Relaxed structures: YOBr on GeI2

In the stack, the two sheets are strained by up to about 3% to share a cell.

The stack (Br24Ge11I22O24Y24), relaxed in r2SCAN+rVV10:
105
Lattice="11.3202 0 0 0.3946 15.252 0 0 0 26.749" pbc="T T F"
I 2.418 0.442 7.01
I 9.658 1.833 7.012
I 5.579 3.219 7.01
I 1.495 4.604 7.011
I 8.735 5.994 7.011
I 4.654 7.378 7.012
I 0.572 8.765 7.012
I 7.811 10.154 7.012
I 3.732 11.536 7.011
I 10.972 12.924 7.012
I 6.894 14.312 7.011
Ge -0.001 0.001 8.746
Ge 7.239 1.386 8.749
Ge 3.156 2.776 8.749
Ge 10.4 4.161 8.744
Ge 2.239 6.937 8.747
Ge 9.481 8.312 8.75
Ge 6.322 5.542 8.75
Ge 5.397 9.708 8.751
Ge 1.316 11.09 8.751
Ge 8.558 12.476 8.751
Ge 4.473 13.866 8.752
I 4.831 0.93 10.486
I 0.75 2.332 10.46
I 7.982 3.718 10.489
I 3.897 5.088 10.471
I 11.132 6.496 10.47
I 7.056 7.872 10.499
I 2.972 9.255 10.486
I 10.217 10.651 10.497
I 6.141 12.028 10.504
I 2.068 13.418 10.484
I 9.305 14.812 10.495
Br 8.007 5.888 14.145
Br 0.561 9.698 14.147
Br 8.104 9.704 14.146
Br 4.426 13.518 14.144
Br 0.351 2.071 14.185
Br 4.125 2.087 14.159
Br 7.904 2.068 14.152
Br 0.466 5.879 14.173
Br 4.235 5.9 14.174
Br 4.338 9.706 14.158
Br 0.644 13.516 14.157
Br 8.197 13.51 14.153
Y 2.197 0.17 15.817
Y 5.971 0.169 15.815
Y 9.743 0.17 15.816
Y 2.296 3.983 15.818
Y 6.069 3.983 15.816
Y 9.842 3.983 15.817
Y 2.395 7.797 15.817
Y 6.167 7.797 15.815
Y 9.94 7.797 15.815
Y 2.493 11.609 15.815
Y 6.267 11.609 15.813
Y 10.039 11.61 15.814
O 6.02 2.077 16.949
O 6.12 5.891 16.95
O 9.891 5.891 16.95
O 2.443 9.704 16.95
O 6.218 9.704 16.95
O 9.991 9.703 16.949
O 2.542 13.516 16.949
O 6.315 13.516 16.95
O 0.31 0.169 16.967
O 4.083 0.17 16.965
O 7.856 0.17 16.966
O 2.247 2.077 16.951
O 9.792 2.077 16.951
O 0.408 3.983 16.968
O 4.182 3.983 16.967
O 7.955 3.983 16.966
O 2.345 5.891 16.952
O 0.507 7.797 16.966
O 4.281 7.797 16.967
O 8.054 7.796 16.965
O 0.606 11.609 16.965
O 4.379 11.61 16.966
O 8.152 11.609 16.966
O 10.088 13.516 16.951
Y 0.359 2.076 18.101
Y 4.133 2.076 18.102
Y 7.906 2.076 18.102
Y 0.458 5.889 18.102
Y 4.232 5.89 18.102
Y 8.005 5.889 18.102
Y 0.556 9.702 18.102
Y 4.33 9.703 18.102
Y 8.103 9.703 18.102
Y 0.655 13.515 18.102
Y 4.429 13.515 18.102
Y 8.202 13.515 18.102
Br 2.197 0.171 19.764
Br 5.97 0.171 19.764
Br 9.743 0.171 19.764
Br 2.295 3.984 19.764
Br 6.069 3.984 19.764
Br 9.842 3.984 19.764
Br 2.394 7.797 19.764
Br 6.167 7.797 19.764
Br 9.941 7.797 19.764
Br 2.492 11.61 19.764
Br 6.266 11.61 19.764
Br 10.039 11.61 19.764
